Relaxed surfaces of TiN2S2Tb2 (I4/mmm)

Miller indices refer to the conventional cell with roughly a = 3.9 Å, c = 13.9 Å. A slab's termination, or an adsorbate's site, needn't be the most stable one. Unless it was free, the lattice is the bulk crystal's, which may come from another functional.

A (001) slab (4 N, 4 S, 4 Tb and 2 Ti atoms), relaxed in r2SCAN:
14
Lattice="3.9597 0 0 0 3.9597 0 0 0 27.4842" pbc="T T F"
S 0 0 7.642
Tb 1.98 1.98 8.623
Ti 0 0 10.129
N 1.98 0 10.191
N 0 1.98 10.191
Tb 1.98 1.98 11.874
S 0 0 12.718
S 1.98 1.98 14.767
Tb 0 0 15.61
N 1.98 0 17.294
N 0 1.98 17.294
Ti 1.98 1.98 17.355
Tb 0 0 18.862
S 1.98 1.98 19.843

A (110) slab (8 N, 8 S, 8 Tb and 4 Ti atoms), relaxed in r2SCAN with the first 12 atoms held:
28
Lattice="5.5998 0 0 -2.7999 7.0776 0 0 0 26.5796" pbc="T T F"
Ti 2.8 0 11.89
Tb 0 1.634 11.89
S 2.8 2.513 11.89
S 0 4.564 11.89
Tb 2.8 5.443 11.89
N 1.4 0 13.29
N 4.2 0 13.29
Ti 0 0 14.69
Tb 2.8 1.634 14.69
S 0 2.513 14.69
S 2.8 4.564 14.69
Tb 0 5.443 14.69
N 1.935 0 8.119
Ti 0.36 0 9.013
S -0.024 2.414 8.981
S 2.776 4.663 8.981
Tb 2.868 1.733 9.205
Tb 0.068 5.345 9.205
N 3.988 0 10.314
N 1.171 0 10.684
N 3.971 0 15.895
N 1.188 0 16.266
Tb 0.068 1.733 17.374
Tb 2.868 5.345 17.374
Ti 3.16 0 17.566
S 2.776 2.414 17.599
S -0.024 4.663 17.599
N 4.735 0 18.461

A (101) slab (16 N, 16 S, 16 Tb and 8 Ti atoms), relaxed in r2SCAN:
56
Lattice="3.9597 0 0 0 14.6986 0 0 0 30.6331" pbc="T T F"
N 1.98 14.209 7.6
Ti 0 14.643 7.793
S 0 2.223 8.418
S 1.98 9.879 8.4
Tb 1.98 12.57 9.277
Tb 0 5.125 9.41
N 1.98 6.415 9.434
N 0 13.935 9.487
Tb 0 8.749 9.782
Tb 1.98 1.082 10.081
S 1.98 3.743 10.957
S 0 11.21 11.002
Ti 1.98 6.399 11.337
N 0 6.17 11.494
N 1.98 13.719 11.5
Ti 0 13.616 11.617
S 1.98 8.684 12.051
S 0 1.324 12.182
Tb 0 4.163 12.947
Tb 1.98 11.483 13.053
N 1.98 5.785 13.392
N 0 13.094 13.418
Tb 0 7.312 13.775
Tb 1.98 14.661 13.878
S 1.98 2.803 14.645
S 0 10.116 14.658
Ti 1.98 5.25 15.209
N 0 5.232 15.336
N 1.98 12.55 15.297
Ti 0 12.531 15.424
S 0 0.28 15.989
S 1.98 7.665 15.975
Tb 0 3.12 16.755
Tb 1.98 10.469 16.858
N 1.98 4.687 17.215
N 0 11.996 17.241
Tb 0 6.298 17.58
Tb 1.98 13.618 17.687
S 1.98 1.758 18.452
S 0 9.097 18.582
Ti 1.98 4.165 19.016
N 0 4.062 19.133
N 1.98 11.611 19.139
Ti 0 11.382 19.296
S 1.98 6.571 19.631
S 0 14.039 19.676
Tb 0 2 20.552
Tb 1.98 9.032 20.851
N 1.98 3.846 21.146
N 0 11.366 21.199
Tb 1.98 12.656 21.223
Tb 0 5.211 21.356
S 1.98 0.86 22.215
S 0 7.902 22.233
Ti 1.98 3.138 22.84
N 0 3.572 23.033

A (101) slab (8 N, 8 S, 8 Tb and 4 Ti atoms), relaxed in r2SCAN with the first 11 atoms held:
28
Lattice="3.9597 0 0 -1.9798 7.3493 0 0 0 29.9561" pbc="T T F"
S 0 1.354 12.18
Tb 0 4.175 12.97
N 1.98 5.749 13.41
Tb 0 7.323 13.85
S 1.98 2.796 14.64
N 0 5.216 15.317
Ti 1.98 5.216 15.317
S 0 0.287 15.994
Tb 0 3.109 16.783
N 1.98 4.683 17.223
Tb 0 6.257 17.663
N 0 6.886 7.58
Ti 1.98 7.342 7.782
S 0 2.261 8.419
Tb 0 5.298 9.275
N 1.98 6.627 9.469
Tb 1.98 1.165 10.09
S 1.98 3.874 10.88
N 0 6.369 11.457
Ti 1.98 6.301 11.606
S 1.98 1.759 18.467
N 0 4.221 19.078
Ti 1.98 4.033 19.248
S 1.98 6.661 19.597
Tb 0 1.779 20.801
N 1.98 3.985 21.148
Tb 0 5.331 21.216
S 1.979 0.613 22.181
